Relaxed structures from a DFT study of CH2CCC adsorbed on Ru(10-15)

They can include metastable forms and reference structures, such as a clean host or a free molecule. Learned potentials proposed many of the starting structures, and made any amorphous part.

A slab (C4H2Ru80), relaxed in rev-vdW-DF2 with the first 40 atoms held:
86
Lattice="12.5651 0 0 -1.1695 10.7792 0 0 0 25" pbc="T T F"
Ru 6.883 0.747 6
Ru 6.591 3.442 6
Ru 6.299 6.136 6
Ru 6.006 8.831 6
Ru 0.308 0.034 6.134
Ru 0.016 2.728 6.134
Ru -0.276 5.423 6.134
Ru -0.569 8.118 6.134
Ru 4.544 1.856 6.803
Ru 4.252 4.551 6.803
Ru 3.96 7.246 6.803
Ru 3.667 9.941 6.803
Ru 10.535 1.143 6.937
Ru 10.242 3.838 6.937
Ru 9.95 6.533 6.937
Ru 9.657 9.227 6.937
Ru 2.498 0.271 7.607
Ru 2.205 2.966 7.607
Ru 1.913 5.661 7.607
Ru 1.621 8.355 7.607
Ru 8.196 2.252 7.741
Ru 7.903 4.947 7.741
Ru 7.611 7.642 7.741
Ru 7.318 10.337 7.741
Ru 0.159 1.381 8.411
Ru -0.134 4.075 8.411
Ru -0.426 6.77 8.411
Ru -0.718 9.465 8.411
Ru 6.149 0.667 8.544
Ru 5.857 3.362 8.544
Ru 5.564 6.057 8.544
Ru 5.272 8.752 8.544
Ru 10.385 2.49 9.214
Ru 10.092 5.185 9.214
Ru 9.8 7.88 9.214
Ru 9.508 10.574 9.214
Ru 3.81 1.777 9.348
Ru 3.518 4.471 9.348
Ru 3.225 7.166 9.348
Ru 2.933 9.861 9.348
Ru 8.326 0.903 9.995
Ru 8.056 3.601 10.022
Ru 7.766 6.297 10.009
Ru 7.471 8.994 10.024
Ru 1.767 0.186 10.116
Ru 1.476 2.888 10.121
Ru 1.181 5.583 10.111
Ru 0.894 8.271 10.113
Ru 5.998 2.009 10.8
Ru 5.706 4.718 10.795
Ru 5.414 7.394 10.797
Ru 5.122 10.101 10.798
Ru 11.676 3.986 10.923
Ru 11.38 6.687 10.938
Ru 11.097 9.392 10.947
Ru 11.986 1.315 10.952
Ru 3.924 0.424 11.639
Ru 3.636 3.122 11.642
Ru 3.343 5.819 11.638
Ru 3.057 8.502 11.641
Ru 9.641 2.467 11.734
Ru 9.339 5.099 11.738
Ru 9.044 7.801 11.74
Ru 8.774 10.443 11.739
Ru 1.622 1.545 12.322
Ru 1.304 4.231 12.326
Ru 0.977 6.918 12.324
Ru 0.741 9.591 12.317
Ru 7.227 3.544 12.474
Ru 6.971 6.209 12.475
Ru 6.651 8.867 12.476
Ru 7.485 0.813 12.594
Ru 11.612 5.343 13.091
Ru 11.324 8.025 13.091
C 9.357 1.025 13.222
Ru 5.294 1.948 13.238
Ru 11.983 2.649 13.182
Ru 5.012 4.638 13.231
Ru 4.727 7.324 13.236
Ru 4.424 10.015 13.235
Ru 11.09 10.727 13.173
C 10.481 1.121 13.974
C 11.596 1.311 14.733
C 12.455 0.394 15.381
H 0.871 0.743 15.703
H 10.853 10.351 15.962

A slab (C4H2Ru80), relaxed in rev-vdW-DF2 with the first 40 atoms held:
86
Lattice="12.5651 0 0 -1.1695 10.7792 0 0 0 25" pbc="T T F"
Ru 6.883 0.747 6
Ru 6.591 3.442 6
Ru 6.299 6.136 6
Ru 6.006 8.831 6
Ru 0.308 0.034 6.134
Ru 0.016 2.728 6.134
Ru -0.276 5.423 6.134
Ru -0.569 8.118 6.134
Ru 4.544 1.856 6.803
Ru 4.252 4.551 6.803
Ru 3.96 7.246 6.803
Ru 3.667 9.941 6.803
Ru 10.535 1.143 6.937
Ru 10.242 3.838 6.937
Ru 9.95 6.533 6.937
Ru 9.657 9.227 6.937
Ru 2.498 0.271 7.607
Ru 2.205 2.966 7.607
Ru 1.913 5.661 7.607
Ru 1.621 8.355 7.607
Ru 8.196 2.252 7.741
Ru 7.903 4.947 7.741
Ru 7.611 7.642 7.741
Ru 7.318 10.337 7.741
Ru 0.159 1.381 8.411
Ru -0.134 4.075 8.411
Ru -0.426 6.77 8.411
Ru -0.718 9.465 8.411
Ru 6.149 0.667 8.544
Ru 5.857 3.362 8.544
Ru 5.564 6.057 8.544
Ru 5.272 8.752 8.544
Ru 10.385 2.49 9.214
Ru 10.092 5.185 9.214
Ru 9.8 7.88 9.214
Ru 9.508 10.574 9.214
Ru 3.81 1.777 9.348
Ru 3.518 4.471 9.348
Ru 3.225 7.166 9.348
Ru 2.933 9.861 9.348
Ru 8.342 0.903 10.011
Ru 8.058 3.608 10.007
Ru 7.763 6.295 10.004
Ru 7.473 8.996 9.997
Ru 1.739 0.189 10.103
Ru 1.475 2.885 10.122
Ru 1.184 5.58 10.117
Ru 0.887 8.274 10.119
Ru 6.002 2.029 10.799
Ru 5.706 4.708 10.792
Ru 5.419 7.415 10.795
Ru 5.114 10.096 10.813
Ru 11.973 1.298 10.929
Ru 11.674 3.998 10.93
Ru 11.383 6.684 10.931
Ru 11.093 9.382 10.926
Ru 3.954 0.429 11.606
Ru 3.639 3.135 11.631
Ru 3.046 8.499 11.625
Ru 9.605 2.412 11.745
Ru 9.34 5.106 11.739
Ru 3.343 5.816 11.658
Ru 9.031 7.793 11.743
Ru 8.718 10.492 11.767
Ru 1.276 4.218 12.334
Ru 0.989 6.923 12.332
Ru 1.523 1.597 12.412
Ru 0.65 9.523 12.401
Ru 7.588 0.828 12.465
Ru 7.293 3.545 12.464
Ru 6.969 6.219 12.466
Ru 6.719 8.889 12.462
Ru 11.857 2.657 13.075
Ru 11.598 5.346 13.078
Ru 11.272 8.029 13.076
Ru 10.869 10.72 13.081
Ru 5.045 4.657 13.228
Ru 4.742 7.36 13.228
Ru 5.313 2.045 13.3
Ru 4.468 9.949 13.335
C 2.705 0.261 13.372
C 3.924 0.332 13.995
C 5.049 0.536 14.761
C 5.574 1.641 15.479
H 6.604 1.589 15.831
H 4.896 2.258 16.079

A slab (C4H2Ru80), relaxed in rev-vdW-DF2 with the first 40 atoms held:
86
Lattice="12.5651 0 0 -1.1695 10.7792 0 0 0 25" pbc="T T F"
Ru 6.883 0.747 6
Ru 6.591 3.442 6
Ru 6.299 6.136 6
Ru 6.006 8.831 6
Ru 0.308 0.034 6.134
Ru 0.016 2.728 6.134
Ru -0.276 5.423 6.134
Ru -0.569 8.118 6.134
Ru 4.544 1.856 6.803
Ru 4.252 4.551 6.803
Ru 3.96 7.246 6.803
Ru 3.667 9.941 6.803
Ru 10.535 1.143 6.937
Ru 10.242 3.838 6.937
Ru 9.95 6.533 6.937
Ru 9.657 9.227 6.937
Ru 2.498 0.271 7.607
Ru 2.205 2.966 7.607
Ru 1.913 5.661 7.607
Ru 1.621 8.355 7.607
Ru 8.196 2.252 7.741
Ru 7.903 4.947 7.741
Ru 7.611 7.642 7.741
Ru 7.318 10.337 7.741
Ru 0.159 1.381 8.411
Ru -0.134 4.075 8.411
Ru -0.426 6.77 8.411
Ru -0.718 9.465 8.411
Ru 6.149 0.667 8.544
Ru 5.857 3.362 8.544
Ru 5.564 6.057 8.544
Ru 5.272 8.752 8.544
Ru 10.385 2.49 9.214
Ru 10.092 5.185 9.214
Ru 9.8 7.88 9.214
Ru 9.508 10.574 9.214
Ru 3.81 1.777 9.348
Ru 3.518 4.471 9.348
Ru 3.225 7.166 9.348
Ru 2.933 9.861 9.348
Ru 8.347 0.901 10.014
Ru 8.051 3.598 10.011
Ru 7.748 6.287 10.008
Ru 7.457 9 10.02
Ru 1.769 0.193 10.11
Ru 1.479 2.887 10.117
Ru 1.182 5.579 10.11
Ru 0.893 8.277 10.117
Ru 6.009 2.014 10.801
Ru 5.692 4.691 10.77
Ru 5.428 7.405 10.809
Ru 5.107 10.111 10.778
Ru 11.972 1.293 10.941
Ru 11.681 4.007 10.949
Ru 11.097 9.385 10.939
Ru 11.393 6.693 10.951
Ru 3.937 0.424 11.648
Ru 3.343 5.805 11.64
Ru 3.055 8.513 11.639
Ru 9.634 2.406 11.733
Ru 3.636 3.12 11.652
Ru 9.355 5.072 11.71
Ru 9.06 7.795 11.729
Ru 8.772 10.519 11.739
Ru 1.581 1.531 12.323
Ru 1.283 4.232 12.331
Ru 1.004 6.92 12.333
Ru 0.726 9.632 12.334
Ru 7.559 0.802 12.467
Ru 7.255 3.517 12.466
Ru 6.974 6.186 12.544
Ru 6.683 8.9 12.579
Ru 11.893 2.636 13.095
Ru 11.387 8.056 13.139
Ru 11.041 10.759 13.097
Ru 5.326 1.937 13.231
Ru 5.026 4.632 13.226
Ru 11.632 5.343 13.164
Ru 4.67 7.314 13.241
Ru 4.44 10.016 13.232
C 7.91 7.705 13.628
C 9.156 7.218 13.816
C 10.342 6.772 14.363
C 10.758 5.655 15.139
H 10.004 4.93 15.466
H 11.623 5.77 15.798

A slab (C4H2Ru80), relaxed in rev-vdW-DF2 with the first 40 atoms held:
86
Lattice="12.5651 0 0 -1.1695 10.7792 0 0 0 25" pbc="T T F"
Ru 6.883 0.747 6
Ru 6.591 3.442 6
Ru 6.299 6.136 6
Ru 6.006 8.831 6
Ru 0.308 0.034 6.134
Ru 0.016 2.728 6.134
Ru -0.276 5.423 6.134
Ru -0.569 8.118 6.134
Ru 4.544 1.856 6.803
Ru 4.252 4.551 6.803
Ru 3.96 7.246 6.803
Ru 3.667 9.941 6.803
Ru 10.535 1.143 6.937
Ru 10.242 3.838 6.937
Ru 9.95 6.533 6.937
Ru 9.657 9.227 6.937
Ru 2.498 0.271 7.607
Ru 2.205 2.966 7.607
Ru 1.913 5.661 7.607
Ru 1.621 8.355 7.607
Ru 8.196 2.252 7.741
Ru 7.903 4.947 7.741
Ru 7.611 7.642 7.741
Ru 7.318 10.337 7.741
Ru 0.159 1.381 8.411
Ru -0.134 4.075 8.411
Ru -0.426 6.77 8.411
Ru -0.718 9.465 8.411
Ru 6.149 0.667 8.544
Ru 5.857 3.362 8.544
Ru 5.564 6.057 8.544
Ru 5.272 8.752 8.544
Ru 10.385 2.49 9.214
Ru 10.092 5.185 9.214
Ru 9.8 7.88 9.214
Ru 9.508 10.574 9.214
Ru 3.81 1.777 9.348
Ru 3.518 4.471 9.348
Ru 3.225 7.166 9.348
Ru 2.933 9.861 9.348
Ru 8.323 0.906 9.991
Ru 8.04 3.607 10.009
Ru 7.765 6.299 10.009
Ru 7.468 8.993 10.021
Ru 1.77 0.193 10.122
Ru 1.473 2.89 10.117
Ru 1.183 5.583 10.112
Ru 0.891 8.273 10.111
Ru 6.005 2.008 10.803
Ru 5.701 4.72 10.797
Ru 5.414 7.398 10.799
Ru 5.129 10.108 10.803
Ru 11.981 1.288 10.946
Ru 11.385 6.675 10.944
Ru 11.098 9.396 10.941
Ru 11.686 3.978 10.958
Ru 3.929 0.426 11.638
Ru 3.636 3.119 11.648
Ru 3.342 5.818 11.641
Ru 3.058 8.507 11.642
Ru 9.638 2.478 11.707
Ru 9.334 5.1 11.74
Ru 9.048 7.803 11.736
Ru 8.785 10.44 11.734
Ru 1.588 1.538 12.331
Ru 1.324 4.263 12.325
Ru 0.984 6.925 12.327
Ru 0.732 9.601 12.328
Ru 7.226 3.549 12.474
Ru 6.972 6.212 12.473
Ru 6.657 8.871 12.479
Ru 7.534 0.822 12.604
Ru 11.868 2.616 13.144
Ru 11.615 5.347 13.098
Ru 11.314 8.029 13.096
C 9.444 1.063 13.177
Ru 5.312 1.946 13.236
Ru 5.014 4.641 13.233
Ru 4.729 7.327 13.235
Ru 4.439 10.023 13.236
Ru 11.11 10.74 13.165
C 10.59 1.186 13.992
C 11.253 0.353 14.909
C 11.289 0.008 16.201
H 10.829 10.049 16.575
H 10.608 0.469 16.922

A slab (C4H2Ru80), relaxed in rev-vdW-DF2 with the first 40 atoms held:
86
Lattice="12.5651 0 0 -1.1695 10.7792 0 0 0 25" pbc="T T F"
Ru 6.883 0.747 6
Ru 6.591 3.442 6
Ru 6.299 6.136 6
Ru 6.006 8.831 6
Ru 0.308 0.034 6.134
Ru 0.016 2.728 6.134
Ru -0.276 5.423 6.134
Ru -0.569 8.118 6.134
Ru 4.544 1.856 6.803
Ru 4.252 4.551 6.803
Ru 3.96 7.246 6.803
Ru 3.667 9.941 6.803
Ru 10.535 1.143 6.937
Ru 10.242 3.838 6.937
Ru 9.95 6.533 6.937
Ru 9.657 9.227 6.937
Ru 2.498 0.271 7.607
Ru 2.205 2.966 7.607
Ru 1.913 5.661 7.607
Ru 1.621 8.355 7.607
Ru 8.196 2.252 7.741
Ru 7.903 4.947 7.741
Ru 7.611 7.642 7.741
Ru 7.318 10.337 7.741
Ru 0.159 1.381 8.411
Ru -0.134 4.075 8.411
Ru -0.426 6.77 8.411
Ru -0.718 9.465 8.411
Ru 6.149 0.667 8.544
Ru 5.857 3.362 8.544
Ru 5.564 6.057 8.544
Ru 5.272 8.752 8.544
Ru 10.385 2.49 9.214
Ru 10.092 5.185 9.214
Ru 9.8 7.88 9.214
Ru 9.508 10.574 9.214
Ru 3.81 1.777 9.348
Ru 3.518 4.471 9.348
Ru 3.225 7.166 9.348
Ru 2.933 9.861 9.348
Ru 8.347 0.919 10.007
Ru 8.055 3.599 10.009
Ru 7.757 6.294 10.008
Ru 7.451 8.983 9.986
Ru 1.771 0.196 10.126
Ru 1.476 2.892 10.111
Ru 1.181 5.584 10.116
Ru 0.896 8.274 10.127
Ru 5.987 2.017 10.787
Ru 5.718 4.705 10.802
Ru 5.388 7.372 10.771
Ru 5.112 10.107 10.799
Ru 11.981 1.297 10.95
Ru 11.679 3.997 10.938
Ru 11.116 9.384 10.921
Ru 11.389 6.702 10.951
Ru 3.928 0.418 11.65
Ru 3.043 8.522 11.645
Ru 9.632 2.428 11.746
Ru 3.64 3.118 11.655
Ru 9.335 5.105 11.735
Ru 3.342 5.818 11.66
Ru 9.056 7.796 11.738
Ru 8.775 10.495 11.736
Ru 1.605 1.563 12.33
Ru 1.284 4.232 12.326
Ru 1.001 6.917 12.338
Ru 0.691 9.615 12.342
Ru 7.618 0.818 12.52
Ru 7.269 3.498 12.473
Ru 6.956 6.184 12.469
Ru 6.688 8.877 12.462
Ru 11.907 2.665 13.085
Ru 11.608 5.35 13.085
Ru 11.226 8.086 13.118
Ru 11.023 10.722 13.104
Ru 5.301 1.961 13.229
Ru 5.035 4.627 13.232
Ru 4.721 7.305 13.224
Ru 4.462 10.011 13.295
C 9.458 9.317 13.48
C 8.151 9.69 13.76
C 6.982 10.36 14.125
C 5.86 10.105 15.011
H 6.651 0.202 15.559
H 5.915 9.199 15.633
